Relaxed point defects in AgNaAl2O4 (P-3m1)

Each is one defect in a periodic cell, named by the atoms that it adds and removes. Nearby atoms may have rearranged, and its site needn't be the most stable one. Unless it was free, the lattice is the bulk crystal's, which may come from another functional.

N in place of one O atom (Ag12Al24NNa12O47, charge +1), loosely relaxed in r2SCAN+rVV10:
96
Lattice="8.5956 4.9627 0 0 9.9254 0 0 0 11.3779" pbc="T T T"
Ag 4.305 7.439 0.007
Ag 7.168 7.444 0.021
Ag 2.901 9.914 0.014
Ag 5.743 9.928 0.007
N 0.416 0.355 1.879
O 1.3 1.856 1.93
O 4.268 2.466 2.113
O 5.737 4.942 2.124
O 0.029 4.961 2.12
O 2.816 4.956 2.11
O 4.313 7.424 2.121
O 1.44 7.453 2.114
O 3 9.868 2.14
O 5.761 9.926 2.122
O 7.142 12.451 2.111
O 7.145 7.458 2.154
Al 4.249 4.124 3.03
Al 1.517 9.121 3.045
Al 7.165 9.113 3.048
Al 8.582 11.629 3.032
Al 2.875 6.643 3.064
Al 5.712 6.609 3.051
Al 4.347 9.075 3.086
Al 2.885 11.487 3.08
Al 5.714 11.559 3.062
Al 7.028 4.086 3.165
Al 1.414 4.29 3.175
Al 8.519 6.63 3.188
O 0.046 3.316 4.041
O 2.759 3.269 3.96
O 8.573 13.336 3.964
O 5.662 3.285 4.096
O 4.277 5.761 4.06
O 7.153 5.751 4.068
O 1.419 5.859 4.107
O 2.883 8.259 4.085
O 5.747 8.262 4.086
O 1.451 10.744 4.133
O 4.32 10.75 4.097
O 7.183 10.778 4.058
Na 1.436 2.478 5.719
Na 4.276 2.474 5.71
Na 2.863 4.981 5.719
Na 5.7 4.971 5.726
Na 4.295 7.445 5.715
Na 1.429 7.479 5.703
Na 7.141 7.456 5.728
Na 0.006 9.921 5.72
Na 2.88 9.915 5.722
Na 5.729 9.928 5.715
Na 8.573 9.946 5.725
Na 7.152 12.404 5.713
O 2.865 1.657 7.307
O 4.284 4.14 7.311
O 7.147 4.135 7.301
O 1.426 4.154 7.298
O 2.861 6.626 7.322
O 5.719 6.625 7.322
O 8.58 6.626 7.3
O 1.43 9.102 7.31
O 4.297 9.099 7.333
O 7.154 9.106 7.32
O 5.724 11.582 7.321
O 8.587 11.591 7.31
Al 1.429 0.831 8.303
Al 2.861 3.317 8.311
Al 5.721 3.312 8.324
Al 1.425 5.801 8.323
Al 4.29 5.797 8.334
Al 7.148 5.797 8.316
Al 2.858 8.279 8.334
Al 5.724 8.277 8.343
Al 8.584 8.282 8.315
Al 4.29 10.757 8.332
Al 7.155 10.759 8.333
Al 8.588 13.236 8.314
O 1.425 2.499 9.224
O 8.577 4.964 9.23
O 4.288 2.489 9.273
O 2.855 4.966 9.269
O 5.721 4.964 9.271
O 4.29 7.448 9.286
O 7.162 7.448 9.279
O 1.423 7.451 9.272
O 2.852 9.937 9.276
O 5.726 9.934 9.284
O 8.592 9.933 9.27
O 7.157 12.415 9.269
Ag 0.039 0.036 11.286
Ag 1.44 2.486 11.295
Ag 4.298 2.481 11.373
Ag 0.006 4.967 11.373
Ag 2.859 4.968 11.37
Ag 5.747 4.962 11.374
Ag 1.435 7.458 11.373
Ag 7.168 12.429 11.369

N in place of one O atom (Ag12Al24NNa12O47, atomic moments summing to 0.7 μB), loosely relaxed in r2SCAN+rVV10:
96
Lattice="8.5956 4.9627 0 0 9.9254 0 0 0 11.3779" pbc="T T T"
Ag 2.864 9.926 0.002
O 1.432 2.483 2.107
O 4.307 2.487 2.106
O 2.865 4.96 2.1
O 5.731 4.965 2.1
O 8.592 4.96 2.106
O 1.431 7.433 2.106
O 4.294 7.446 2.1
O 7.153 7.449 2.106
O 2.858 9.928 2.115
O 5.726 9.926 2.1
O 8.594 9.923 2.099
O 7.164 12.407 2.1
Al 2.9 1.678 3.07
Al 1.431 4.136 3.055
Al 4.304 4.144 3.052
Al 7.161 4.135 3.055
Al 2.868 6.607 3.053
Al 5.72 6.619 3.053
Al 8.563 6.634 3.066
Al 1.428 9.056 3.071
Al 4.297 9.098 3.058
Al 7.155 9.106 3.053
Al 5.74 11.581 3.053
Al 8.59 11.569 3.053
N 1.432 0.827 4.037
O 2.884 3.333 4.06
O 5.734 3.311 4.059
O 1.431 5.784 4.059
O 4.298 5.79 4.057
O 7.134 5.793 4.06
O 2.877 8.242 4.061
O 5.726 8.273 4.059
O 8.578 8.295 4.06
O 4.329 10.757 4.061
O 7.162 10.752 4.057
O 8.583 13.205 4.061
Na 1.433 2.523 5.688
Na 4.302 2.483 5.687
Na 2.868 4.97 5.686
Na 5.723 4.961 5.686
Na 1.433 7.44 5.687
Na 4.303 7.437 5.686
Na 7.16 7.445 5.686
Na 2.903 9.903 5.688
Na 5.738 9.924 5.686
Na 8.593 9.933 5.686
Na 7.158 12.401 5.686
Na 8.558 14.865 5.688
O 0.001 1.653 7.303
O 1.433 4.14 7.311
O 4.297 4.135 7.311
O 7.159 4.133 7.311
O 0 6.617 7.311
O 2.866 6.617 7.311
O 5.731 6.616 7.311
O 1.433 9.098 7.304
O 4.302 9.095 7.312
O 7.164 9.098 7.311
O 2.865 11.579 7.304
O 5.73 11.578 7.311
Al 0.001 3.309 8.316
Al 2.865 3.309 8.316
Al 5.729 3.307 8.318
Al 1.433 5.791 8.318
Al 4.298 5.789 8.318
Al 7.163 5.788 8.316
Al 2.867 8.271 8.317
Al 5.732 8.27 8.318
Al 1.433 10.752 8.311
Al 4.299 10.751 8.317
Al 7.164 10.752 8.318
Al 8.595 13.233 8.316
O 0.001 0 9.262
O 1.433 2.48 9.262
O 4.295 2.48 9.264
O 0.001 4.963 9.265
O 2.865 4.963 9.265
O 5.73 4.962 9.265
O 1.433 7.446 9.264
O 4.299 7.443 9.266
O 7.166 7.442 9.263
O 2.865 9.925 9.264
O 5.732 9.925 9.266
O 7.162 12.406 9.265
Ag 1.432 2.482 11.376
Ag 4.297 2.481 11.373
Ag 0.001 4.962 11.372
Ag 2.864 4.962 11.373
Ag 5.73 4.962 11.373
Ag 8.594 4.962 11.376
Ag 1.433 7.444 11.373
Ag 4.298 7.446 11.373
Ag 7.164 7.444 11.373
Ag 5.729 9.924 11.373
Ag 7.163 12.407 11.373

N in place of one O atom (Ag23Al46NNa23O91, charge -1), relaxed in r2SCAN+rVV10:
184
Lattice="11.4608 4.9627 0 -2.8652 4.9627 -11.3779 -4.2978 12.4067 0" pbc="T T T"
Ag -1.439 7.432 -11.371
Ag 1.429 7.442 -11.363
Ag -2.866 9.92 -11.371
Ag -0.002 9.918 -11.364
Ag 2.872 9.924 -11.363
Ag 5.744 9.926 -11.368
Ag -4.301 12.412 -11.368
Ag -1.435 12.406 -11.367
Ag 1.435 12.405 -11.365
Ag 4.305 12.404 -11.364
Ag 7.169 12.395 -11.371
Ag -5.739 14.9 -11.372
Ag -2.873 14.892 -11.37
Ag -0.001 14.891 -11.366
Ag 2.869 14.89 -11.366
Ag 5.735 14.885 -11.367
Ag -4.313 17.372 -11.371
Ag -1.44 17.371 -11.365
Ag 1.434 17.377 -11.365
Ag 4.299 17.375 -11.366
Ag 0.003 19.853 -11.365
Ag 2.873 19.862 -11.37
N 8.594 9.927 -9.368
O 1.436 7.448 -9.254
O 4.287 7.439 -9.259
O -1.405 7.484 -9.264
O -2.865 9.937 -9.263
O 0.002 9.936 -9.256
O 2.854 9.928 -9.254
O 5.68 9.932 -9.262
O -4.292 12.403 -9.259
O -1.429 12.409 -9.259
O 1.432 12.41 -9.256
O 4.288 12.412 -9.254
O 7.132 12.447 -9.264
O -5.711 14.846 -9.265
O -2.854 14.883 -9.263
O 0.003 14.886 -9.258
O 2.863 14.889 -9.257
O 5.724 14.898 -9.258
O -4.251 17.376 -9.264
O -1.425 17.367 -9.256
O 1.429 17.361 -9.256
O 4.297 17.365 -9.256
O 2.844 19.808 -9.263
Al -1.456 4.15 -8.387
Al -2.867 6.592 -8.387
Al 7.184 9.113 -8.387
Al -0.005 6.616 -8.311
Al 2.863 6.616 -8.309
Al -1.434 9.1 -8.31
Al 1.43 9.1 -8.307
Al 4.296 9.099 -8.306
Al -2.866 11.58 -8.313
Al 0.001 11.581 -8.309
Al 2.865 11.58 -8.305
Al 5.732 11.579 -8.309
Al -4.298 14.063 -8.311
Al -1.433 14.062 -8.312
Al 1.433 14.062 -8.308
Al 4.298 14.063 -8.307
Al 7.162 14.063 -8.311
Al -2.866 16.542 -8.311
Al 0 16.542 -8.31
Al 2.865 16.545 -8.308
Al 5.73 16.546 -8.31
Al 1.431 19.025 -8.308
Al 4.297 19.029 -8.312
O -1.414 5.803 -7.308
O 1.444 5.794 -7.297
O 8.595 8.25 -7.308
O -2.866 8.278 -7.318
O 0.009 8.282 -7.296
O 2.865 8.274 -7.298
O 5.725 8.269 -7.315
O -4.298 10.753 -7.303
O -1.432 10.757 -7.303
O 1.431 10.759 -7.297
O 4.285 10.759 -7.294
O 7.142 10.765 -7.307
O -2.862 13.232 -7.305
O -0.001 13.236 -7.303
O 2.86 13.238 -7.299
O 5.719 13.244 -7.296
O -4.292 15.713 -7.318
O -1.429 15.714 -7.303
O 1.43 15.713 -7.301
O 4.294 15.714 -7.301
O 0.001 18.194 -7.299
O 2.863 18.184 -7.296
O 5.733 18.185 -7.298
Na -1.432 2.489 -5.699
Na -0.01 4.962 -5.697
Na 2.862 4.962 -5.682
Na -1.435 7.442 -5.697
Na 1.433 7.442 -5.684
Na 4.299 7.439 -5.684
Na 7.162 7.451 -5.697
Na -2.868 9.916 -5.688
Na 0.005 9.926 -5.683
Na 2.871 9.922 -5.68
Na 5.739 9.918 -5.695
Na 8.594 9.923 -5.726
Na -4.295 12.402 -5.685
Na -1.432 12.405 -5.684
Na 1.432 12.409 -5.68
Na 4.299 12.406 -5.681
Na 7.173 12.405 -5.697
Na -2.867 14.893 -5.688
Na 0 14.895 -5.683
Na 2.863 14.892 -5.683
Na 5.726 14.886 -5.685
Na 1.44 17.372 -5.681
Na 4.303 17.371 -5.684
O -1.433 4.138 -4.063
O 1.434 4.139 -4.06
O 4.299 4.136 -4.056
O 0.003 6.617 -4.058
O 2.868 6.617 -4.054
O 5.731 6.616 -4.055
O 8.595 6.617 -4.062
O -1.428 9.095 -4.061
O 1.437 9.097 -4.055
O 4.3 9.096 -4.054
O 7.164 9.098 -4.058
O -2.86 11.575 -4.069
O 0.005 11.577 -4.059
O 2.866 11.577 -4.054
O 5.731 11.577 -4.056
O 8.597 11.578 -4.06
O -4.297 14.064 -4.07
O -1.43 14.062 -4.062
O 1.433 14.06 -4.056
O 4.295 14.057 -4.058
O 7.163 14.057 -4.062
O 2.863 16.54 -4.057
O 5.728 16.538 -4.067
Al -0.001 3.307 -3.056
Al -1.433 5.788 -3.056
Al 1.433 5.788 -3.051
Al -2.864 8.27 -3.053
Al 0.001 8.269 -3.052
Al 8.599 8.27 -3.056
Al -1.433 10.751 -3.054
Al 7.167 10.751 -3.054
Al -2.867 13.232 -3.056
Al 5.733 13.233 -3.051
Al 4.3 15.714 -3.051
Al 7.164 15.716 -3.055
Al 5.734 18.195 -3.056
Al 2.864 3.307 -3.05
Al 4.299 5.789 -3.047
Al 7.167 5.789 -3.05
Al 2.868 8.27 -3.048
Al 5.735 8.27 -3.049
Al 1.434 10.751 -3.049
Al 4.301 10.752 -3.049
Al -0.001 13.232 -3.05
Al 2.867 13.233 -3.048
Al 1.434 15.714 -3.047
O 1.433 2.481 -2.111
O 0 4.962 -2.105
O 2.865 4.962 -2.101
O 5.731 4.962 -2.099
O 8.597 4.961 -2.109
O -1.431 7.442 -2.104
O 1.434 7.443 -2.1
O 4.3 7.443 -2.098
O 7.165 7.444 -2.101
O 10.029 7.444 -2.111
O -2.863 9.923 -2.111
O 0.001 9.924 -2.104
O 2.868 9.924 -2.099
O 5.733 9.924 -2.1
O 8.597 9.924 -2.103
O -4.297 12.406 -2.125
O -1.431 12.405 -2.111
O 1.434 12.406 -2.101
O 4.3 12.405 -2.1
O 7.165 12.405 -2.103
O 0 14.887 -2.101
O 2.866 14.887 -2.101
O 5.731 14.885 -2.109
Ag -4.299 12.407 -0.007

One O vacancy (Ag12Al24Na12O47, charge +2), loosely relaxed in r2SCAN+rVV10:
95
Lattice="8.5956 4.9627 0 0 9.9254 0 0 0 11.3779" pbc="T T T"
Ag 8.595 4.964 0.043
O 1.393 2.471 2.093
O 4.287 2.477 2.091
O 5.756 4.937 2.096
O -0.001 4.975 2.09
O 2.863 4.964 2.089
O 4.306 7.44 2.095
O 7.199 7.437 2.097
O 1.442 7.482 2.094
O 2.837 9.899 2.095
O 5.729 9.927 2.089
O 7.152 12.446 2.093
Al 2.858 1.651 3.01
Al 4.259 4.122 3.044
Al 1.436 4.176 3.045
Al 0.001 6.626 3.01
Al 2.894 6.596 3.045
Al 5.735 6.615 3.012
Al 4.332 9.084 3.045
Al 7.157 9.139 3.045
Al 5.699 11.556 3.045
Al 7.006 4.047 3.165
Al 8.594 6.799 3.166
Al 1.589 9.007 3.165
O 1.342 0.776 3.927
O 7.25 5.74 3.929
O 8.594 13.338 3.928
O 2.829 3.291 4.036
O 1.434 5.828 4.038
O 4.327 5.77 4.037
O 5.763 8.257 4.038
O 4.265 10.734 4.037
O 7.162 10.794 4.036
O 5.672 3.276 4.098
O 0 3.377 4.1
O 2.922 8.24 4.103
Na 1.444 2.498 5.726
Na 4.281 2.473 5.713
Na -0.001 4.983 5.713
Na 2.864 4.963 5.701
Na 5.708 4.967 5.726
Na 8.594 4.964 5.715
Na 1.439 7.427 5.726
Na 4.313 7.436 5.714
Na 7.149 7.462 5.726
Na 2.884 9.93 5.726
Na 5.73 9.928 5.701
Na 7.155 12.391 5.725
O 0 1.666 7.298
O 2.861 1.655 7.32
O 1.431 4.139 7.322
O 4.293 4.135 7.321
O 7.153 4.131 7.298
O 2.867 6.615 7.319
O 5.732 6.616 7.318
O 1.441 9.095 7.298
O 4.301 9.1 7.32
O 7.161 9.104 7.32
O 5.727 11.58 7.321
O 8.593 11.584 7.32
Al 1.426 0.825 8.32
Al 2.862 3.312 8.329
Al 5.725 3.308 8.322
Al 1.434 5.792 8.328
Al 4.296 5.789 8.329
Al 7.168 5.788 8.319
Al 0 8.28 8.319
Al 2.869 8.27 8.321
Al 5.731 8.274 8.328
Al 8.593 8.276 8.322
Al 4.298 10.752 8.329
Al 7.159 10.754 8.329
O 8.595 4.964 9.235
O 1.426 2.478 9.279
O 4.292 2.481 9.278
O 2.863 4.963 9.281
O 5.735 4.962 9.274
O 4.301 7.443 9.274
O 7.166 7.442 9.274
O 1.431 7.451 9.273
O 2.859 9.924 9.274
O 5.729 9.927 9.281
O 8.594 9.931 9.276
O 7.163 12.415 9.278
Ag 1.416 2.471 11.363
Ag 4.291 2.48 11.36
Ag 2.862 4.959 11.36
Ag 5.741 4.959 11.362
Ag 4.301 7.443 11.362
Ag 7.172 7.439 11.361
Ag 1.432 7.459 11.361
Ag 2.85 9.919 11.361
Ag 5.731 9.932 11.36
Ag 8.594 9.932 11.36
Ag 7.164 12.427 11.363

One O vacancy (Ag12Al24Na12O47, charge +1, atomic moments summing to 0.6 μB), loosely relaxed in r2SCAN+rVV10:
95
Lattice="8.5956 4.9627 0 0 9.9254 0 0 0 11.3779" pbc="T T T"
Ag 8.594 4.964 0.211
O 1.414 2.493 2.099
O 4.289 2.478 2.1
O 5.728 4.943 2.101
O 2.864 4.964 2.103
O 4.304 7.441 2.102
O 1.45 7.455 2.101
O 7.179 7.457 2.101
O 2.865 9.906 2.101
O 5.729 9.927 2.103
O 8.595 9.935 2.1
O 7.144 12.418 2.099
Al 2.86 1.654 3.017
Al 5.733 6.617 3.017
Al 8.595 11.585 3.017
Al 4.27 4.126 3.051
Al 7.043 4.068 3.109
Al 1.435 4.165 3.051
Al 2.886 6.601 3.052
Al 8.594 6.756 3.11
Al 1.55 9.031 3.11
Al 4.323 9.089 3.052
Al 7.158 9.128 3.051
Al 5.706 11.563 3.051
O 1.358 0.786 3.942
O 7.235 5.749 3.942
O 8.594 13.32 3.942
O -0.001 3.348 4.088
O 2.842 3.296 4.051
O 5.696 3.29 4.088
O 1.43 5.816 4.052
O 4.319 5.779 4.052
O 2.897 8.254 4.089
O 5.751 8.26 4.052
O 4.274 10.743 4.051
O 7.163 10.78 4.051
Na 1.437 2.484 5.711
Na 4.284 2.476 5.703
Na 2.864 4.964 5.695
Na 5.725 4.967 5.711
Na 8.594 4.964 5.698
Na 1.431 7.44 5.712
Na 4.309 7.438 5.703
Na 7.157 7.447 5.711
Na 2.869 9.929 5.712
Na 5.729 9.927 5.695
Na 8.594 9.94 5.703
Na 7.163 12.402 5.712
O 2.859 1.653 7.314
O 1.431 4.139 7.31
O 4.295 4.135 7.31
O 7.16 4.136 7.305
O 2.866 6.617 7.31
O 5.734 6.615 7.313
O 8.595 6.621 7.305
O 1.433 9.099 7.305
O 4.299 9.098 7.31
O 7.162 9.102 7.309
O 5.727 11.581 7.31
O 8.594 11.587 7.314
Al 1.418 0.821 8.339
Al 2.862 3.31 8.321
Al 5.727 3.309 8.319
Al 1.432 5.793 8.321
Al 4.298 5.79 8.321
Al 7.175 5.784 8.338
Al 2.866 8.271 8.318
Al 5.731 8.273 8.321
Al 8.594 8.276 8.318
Al 4.296 10.753 8.321
Al 7.161 10.755 8.321
Al 8.594 13.25 8.339
O 1.429 2.486 9.267
O 4.293 2.481 9.269
O 2.864 4.964 9.27
O 5.728 4.962 9.266
O 8.594 4.964 9.284
O 1.434 7.446 9.266
O 4.299 7.444 9.268
O 7.163 7.449 9.266
O 2.865 9.924 9.266
O 5.729 9.927 9.27
O 8.594 9.931 9.269
O 7.159 12.409 9.267
Ag 1.418 2.47 11.36
Ag 4.294 2.481 11.365
Ag 2.864 4.962 11.365
Ag 5.743 4.96 11.361
Ag 4.299 7.444 11.365
Ag 7.172 7.436 11.361
Ag 1.428 7.46 11.361
Ag 2.849 9.922 11.361
Ag 5.73 9.929 11.365
Ag 8.595 9.93 11.365
Ag 7.165 12.425 11.36

One Ag vacancy (Ag11Al24Na12O48, charge -1), loosely relaxed in r2SCAN+rVV10:
95
Lattice="8.5956 4.9627 0 0 9.9254 0 0 0 11.3779" pbc="T T T"
O 1.439 2.484 2.1
O 4.296 2.481 2.105
O 0 4.967 2.108
O 2.866 4.963 2.112
O 5.728 4.969 2.099
O 8.594 4.964 2.123
O 1.431 7.44 2.102
O 4.3 7.444 2.108
O 7.157 7.446 2.101
O 2.87 9.93 2.101
O 5.732 9.927 2.111
O 7.164 12.402 2.098
Al 0.001 1.624 3.02
Al 7.19 4.151 3.021
Al 1.404 9.117 3.02
Al 2.862 1.653 3.056
Al 1.429 4.131 3.053
Al 4.308 4.136 3.052
Al 2.862 6.625 3.053
Al 5.734 6.616 3.058
Al 4.291 9.1 3.053
Al 7.167 9.092 3.053
Al 5.734 11.589 3.053
Al 8.595 11.587 3.057
O 1.448 0.837 4.073
O 0.001 3.305 4.057
O 2.869 3.312 4.06
O 5.735 3.311 4.06
O 1.432 5.789 4.061
O 4.294 5.79 4.062
O 7.15 5.798 4.072
O 0.001 8.257 4.074
O 2.861 8.275 4.057
O 5.728 8.275 4.062
O 4.301 10.755 4.063
O 7.162 10.75 4.061
Na 0.001 0.001 5.69
Na 1.432 2.479 5.688
Na 4.297 2.482 5.688
Na 0 4.964 5.687
Na 2.864 4.963 5.687
Na 5.735 4.965 5.688
Na 1.431 7.449 5.689
Na 4.298 7.444 5.687
Na 7.165 7.441 5.687
Na 2.861 9.926 5.689
Na 5.731 9.927 5.689
Na 7.166 12.41 5.689
O 0 1.674 7.299
O 2.862 1.653 7.318
O 1.433 4.139 7.312
O 4.294 4.135 7.31
O 7.147 4.127 7.3
O 0 6.622 7.319
O 2.868 6.614 7.31
O 5.735 6.616 7.319
O 1.449 9.09 7.303
O 4.302 9.098 7.311
O 7.164 9.101 7.311
O 5.728 11.58 7.313
Al 0.001 3.305 8.318
Al 2.862 3.303 8.32
Al 5.733 3.313 8.318
Al 1.431 5.797 8.319
Al 4.305 5.79 8.32
Al 2.865 8.272 8.316
Al 5.734 8.267 8.321
Al 4.291 10.752 8.32
Al 7.166 10.758 8.32
Al 1.403 0.813 8.351
Al 7.194 5.774 8.351
Al 8.595 13.268 8.351
O 0.001 0 9.252
O 1.432 2.488 9.274
O 4.298 2.482 9.266
O 0.001 4.963 9.266
O 2.866 4.963 9.264
O 5.728 4.962 9.272
O 1.438 7.444 9.27
O 4.298 7.444 9.267
O 7.164 7.45 9.271
O 2.868 9.921 9.27
O 5.73 9.927 9.264
O 7.157 12.405 9.271
Ag 1.388 2.425 11.375
Ag 4.299 2.482 11.375
Ag 0 4.963 11.375
Ag 2.865 4.961 11.377
Ag 5.804 4.957 11.374
Ag 4.301 7.444 11.376
Ag 7.201 7.384 11.375
Ag 1.398 7.505 11.376
Ag 2.797 9.923 11.376
Ag 5.732 9.927 11.376
Ag 7.195 12.471 11.373

One Al vacancy (Ag12Al23Na12O48, charge -2, atomic moments summing to 0.9 μB), loosely relaxed in r2SCAN+rVV10:
95
Lattice="8.5956 4.9627 0 0 9.9254 0 0 0 11.3779" pbc="T T T"
Ag 1.441 2.484 0.008
Ag 0 4.963 0.003
Ag 2.859 4.959 0.027
Ag 5.73 4.962 0.002
Ag 1.434 7.448 0.028
Ag 4.302 7.439 0.026
Ag 7.161 7.445 0.007
Ag 0.001 9.918 0.008
Ag 2.867 9.925 0.002
Ag 5.736 9.924 0.026
Ag 4.295 12.404 0.027
Ag 7.163 12.413 0.027
O 1.578 2.567 2.019
O 7.009 7.533 2.017
O 8.594 14.718 2.02
O 5.702 4.946 2.078
O 0 4.995 2.079
O 2.862 4.976 2.114
O 1.445 7.442 2.118
O 4.287 7.435 2.117
O 2.892 9.91 2.079
O 5.733 9.939 2.118
O 4.306 12.396 2.116
O 7.15 12.403 2.115
Al 2.798 1.636 3.054
Al 1.385 4.088 3.051
Al 4.286 4.129 3.066
Al 7.18 4.2 3.052
Al 0 6.63 3.067
Al 2.865 6.617 3.073
Al 5.794 6.601 3.051
Al 4.308 9.092 3.066
Al 7.208 9.05 3.051
Al 1.415 9.165 3.055
Al 5.729 11.579 3.073
O 2.86 3.306 4.071
O 0 3.505 4.122
O 6.993 5.691 4.121
O 1.436 5.827 4.071
O 4.263 5.773 4.07
O 2.896 8.249 4.071
O 5.734 8.268 4.074
O 1.603 10.654 4.128
O 4.332 10.737 4.071
O 7.16 10.791 4.071
O 5.699 13.212 4.071
O 8.594 13.24 4.073
Na 0 0.069 5.568
Na 1.373 2.446 5.568
Na 7.223 7.409 5.567
Na 2.826 4.947 5.663
Na 5.678 4.933 5.69
Na 0 5.025 5.69
Na 4.331 7.418 5.664
Na 1.438 7.486 5.663
Na 2.919 9.895 5.691
Na 5.769 9.91 5.663
Na 4.263 12.38 5.663
Na 7.156 12.449 5.664
O 0 1.654 7.309
O 1.431 4.137 7.323
O 4.289 4.13 7.327
O 7.161 4.136 7.324
O -0.001 6.627 7.326
O 2.865 6.616 7.32
O 5.73 6.614 7.323
O 1.434 9.099 7.324
O 4.306 9.093 7.326
O 7.165 9.1 7.323
O 2.866 11.578 7.324
O 5.73 11.58 7.319
Al 1.429 0.828 8.307
Al 0 3.304 8.307
Al 2.858 3.304 8.32
Al 1.434 5.792 8.327
Al 4.295 5.79 8.327
Al 7.167 5.791 8.307
Al 0 8.279 8.32
Al 2.866 8.268 8.326
Al 5.737 8.267 8.319
Al 4.301 10.752 8.327
Al 7.161 10.755 8.326
Al 5.729 13.231 8.327
O 0 0.009 9.273
O 1.425 2.477 9.273
O 4.296 2.481 9.281
O -0.001 4.963 9.268
O 2.863 4.961 9.281
O 5.729 4.962 9.268
O 1.432 7.445 9.28
O 4.299 7.443 9.278
O 7.17 7.44 9.27
O 2.866 9.924 9.267
O 5.732 9.924 9.278
O 7.163 12.409 9.281

One interstitial O atom (Ag12Al24Na12O49, charge -2), loosely relaxed in r2SCAN+rVV10:
97
Lattice="8.5956 4.9627 0 0 9.9254 0 0 0 11.3779" pbc="T T T"
Ag 4.219 2.438 0
Ag 1.433 7.53 0
Ag 1.435 2.875 0.103
Ag 8.249 4.764 0.106
Ag 3.202 9.733 0.103
O 4.287 2.479 2.132
O 2.863 4.969 2.122
O 5.723 4.961 2.123
O 4.299 7.442 2.125
O 7.168 7.441 2.129
O 1.43 7.453 2.132
O 5.732 9.925 2.125
O 8.593 9.932 2.123
O 7.156 12.405 2.122
O 1.43 2.496 2.231
O 8.581 4.956 2.233
O 2.875 9.919 2.231
Al 0.004 1.651 3.111
Al 2.856 1.652 3.112
Al 1.43 4.129 3.101
Al 4.293 4.136 3.069
Al 7.167 4.14 3.102
Al 2.863 6.62 3.068
Al 5.729 6.616 3.068
Al 1.43 9.106 3.112
Al 4.29 9.102 3.101
Al 7.162 9.1 3.068
Al 5.726 11.579 3.068
Al 8.592 11.583 3.069
O 1.431 0.827 4.142
O 2.889 3.327 4.106
O 5.738 3.315 4.069
O 1.43 5.779 4.07
O 4.295 5.791 4.074
O 7.133 5.806 4.105
O 2.864 8.241 4.106
O 5.719 8.277 4.07
O 8.566 8.289 4.104
O 4.322 10.767 4.106
O 7.161 10.754 4.073
O 8.591 13.203 4.107
Na 4.343 2.509 5.682
Na 2.87 4.961 5.691
Na 5.729 4.969 5.691
Na 1.431 7.391 5.684
Na 4.291 7.441 5.692
Na 7.115 7.471 5.684
Na 5.729 9.932 5.691
Na 8.588 9.922 5.69
Na 7.166 12.403 5.691
Na 0.041 0.025 5.785
Na 1.431 2.432 5.784
Na 2.822 9.95 5.784
O 3.003 1.733 7.256
O 7.125 4.113 7.258
O 1.432 4.179 7.258
O 4.311 4.156 7.296
O 2.875 6.594 7.298
O 5.703 6.619 7.297
O 8.453 6.698 7.253
O 1.433 8.94 7.256
O 4.333 9.077 7.259
O 7.147 9.121 7.297
O 5.753 11.581 7.297
O 8.583 11.556 7.297
Al 2.873 3.295 8.252
Al 5.735 3.312 8.307
Al 1.431 5.783 8.308
Al 4.298 5.789 8.307
Al 7.169 5.805 8.251
Al 0.016 8.27 8.252
Al 2.849 8.27 8.255
Al 5.724 8.274 8.308
Al 8.585 8.258 8.251
Al 4.289 10.766 8.255
Al 7.161 10.752 8.307
Al 1.432 0.827 9.229
O 1.431 2.615 9.2
O 8.478 4.896 9.199
O 2.871 4.968 9.248
O 5.722 4.964 9.247
O 4.298 7.434 9.246
O 2.981 9.858 9.209
O 5.737 9.928 9.247
O 8.588 9.931 9.247
O 7.161 12.398 9.249
O 4.311 2.49 9.27
O 1.431 7.427 9.271
O 7.148 7.452 9.271
O 1.424 0.829 10.993
Ag 5.621 4.91 11.363
Ag 2.869 5.087 11.363
Ag 4.399 7.377 11.363
Ag 7.24 7.4 11.377
Ag 5.833 9.868 11.363
Ag 8.586 10.05 11.363
Ag 7.056 12.336 11.364
